Relaxed structures from a DFT study of these cases:
- a full inhibitor layer of hexafluoroacetylacetone (enol) (bound by Hhfac → C5HO2F6* + ½ H2) on bare Ru(0001)
- an inhibitor layer of hexafluoroacetylacetone (enol) (bound by Hhfac → C5HO2F6* + ½ H2) on bare Ru(0001)

They can include metastable forms and reference structures, such as a clean host or a free molecule. Learned potentials proposed many of the starting structures, and made any amorphous part.

A slab (C15F18H3O6Ru100), relaxed in r2SCAN+rVV10 with the first 50 atoms held:
142
Lattice="13.485 0 0 -6.7425 11.6784 0 0 0 25" pbc="T T F"
Ru 0 1.557 6
Ru 2.697 1.557 6
Ru 5.394 1.557 6
Ru 8.091 1.557 6
Ru 10.788 1.557 6
Ru -1.349 3.893 6
Ru 1.348 3.893 6
Ru 4.045 3.893 6
Ru 6.742 3.893 6
Ru 9.439 3.893 6
Ru -2.697 6.229 6
Ru 0 6.229 6
Ru 2.697 6.229 6
Ru 5.394 6.229 6
Ru 8.091 6.229 6
Ru -4.046 8.564 6
Ru -1.349 8.564 6
Ru 1.348 8.564 6
Ru 4.045 8.564 6
Ru 6.742 8.564 6
Ru -5.394 10.9 6
Ru -2.697 10.9 6
Ru 0 10.9 6
Ru 2.697 10.9 6
Ru 5.394 10.9 6
Ru 1.348 0.779 8.126
Ru 4.045 0.779 8.126
Ru 6.742 0.779 8.126
Ru 9.439 0.779 8.126
Ru 12.136 0.779 8.126
Ru 0 3.114 8.126
Ru 2.697 3.114 8.126
Ru 5.394 3.114 8.126
Ru 8.091 3.114 8.126
Ru 10.788 3.114 8.126
Ru -1.349 5.45 8.126
Ru 1.348 5.45 8.126
Ru 4.045 5.45 8.126
Ru 6.742 5.45 8.126
Ru 9.439 5.45 8.126
Ru -2.697 7.786 8.126
Ru 0 7.786 8.126
Ru 2.697 7.786 8.126
Ru 5.394 7.786 8.126
Ru 8.091 7.786 8.126
Ru -4.046 10.121 8.126
Ru -1.349 10.121 8.126
Ru 1.348 10.121 8.126
Ru 4.045 10.121 8.126
Ru 6.742 10.121 8.126
Ru -0.013 1.558 10.244
Ru -1.346 3.893 10.241
Ru 1.356 3.868 10.234
Ru 6.734 3.861 10.221
Ru 9.438 3.894 10.246
Ru -0.016 6.245 10.225
Ru 2.712 6.24 10.225
Ru 5.399 6.232 10.223
Ru 8.099 6.234 10.232
Ru 1.34 8.561 10.243
Ru -5.401 10.895 10.246
Ru 5.382 1.545 10.284
Ru 2.712 1.569 10.265
Ru 8.091 1.552 10.256
Ru 10.78 1.558 10.254
Ru 4.046 3.898 10.265
Ru -2.697 6.239 10.254
Ru -4.055 8.548 10.255
Ru -1.34 8.56 10.269
Ru 4.057 8.579 10.258
Ru 6.757 8.583 10.297
Ru -2.702 10.907 10.253
Ru -0.011 10.907 10.265
Ru 2.692 10.903 10.251
Ru 5.398 10.909 10.265
Ru 1.36 5.445 12.227
Ru 6.753 5.402 12.233
Ru 1.381 0.816 12.308
Ru 6.752 0.793 12.302
Ru 9.409 0.801 12.285
Ru 12.135 0.803 12.311
Ru 5.388 3.084 12.313
Ru 8.094 3.083 12.283
Ru 10.754 3.093 12.277
Ru -0.013 3.173 12.342
Ru 2.712 3.15 12.315
Ru -1.326 5.396 12.292
Ru 9.442 5.424 12.29
Ru 4.09 5.501 12.329
Ru -2.682 7.788 12.297
Ru 2.675 7.807 12.285
Ru 5.374 7.766 12.302
Ru -4.02 10.14 12.273
Ru -1.333 10.125 12.285
Ru 4.038 10.132 12.295
Ru 1.326 10.165 12.292
Ru 4.02 0.699 12.387
Ru 8.093 7.712 12.44
Ru 6.726 10.15 12.444
Ru 0.002 7.794 12.456
O -0.39 4.567 14.025
O 5.035 6.533 14.011
O -3.701 11.153 14.04
C 0.696 5.444 14.227
C 6.29 5.919 14.211
C 1.797 0.092 14.294
O 12.328 0.662 14.305
O 9.328 5.531 14.299
O 2.377 7.936 14.256
C -6.043 10.767 14.446
C 0.212 6.831 14.461
C 7.347 6.937 14.507
C 1.06 7.972 14.455
C 6.074 11.128 14.502
C 8.728 6.666 14.578
F -2.736 7.913 14.748
F 3.888 10.237 14.68
F 2.304 3.781 14.795
F 5.241 3.863 14.842
F 1.208 10.318 14.753
H -0.731 6.919 14.996
H 7.71 9.858 14.97
H 7.012 7.809 15.053
C 6.138 4.819 15.249
C 1.627 4.874 15.28
C 0.676 9.171 15.301
C 5.099 10.319 15.338
F -0.638 9.377 15.416
F 7.285 4.184 15.499
C -3.858 7.525 15.455
C 1.987 0.902 15.569
F 3.141 1.584 15.557
F 5.47 9.069 15.61
F 2.554 5.734 15.687
F 0.977 1.739 15.81
F -4.41 8.638 15.928
F 0.955 4.453 16.357
F 5.668 5.292 16.41
F -3.404 6.817 16.486
F 1.191 9.078 16.525
F 4.847 10.934 16.488
F 2.058 0.058 16.63
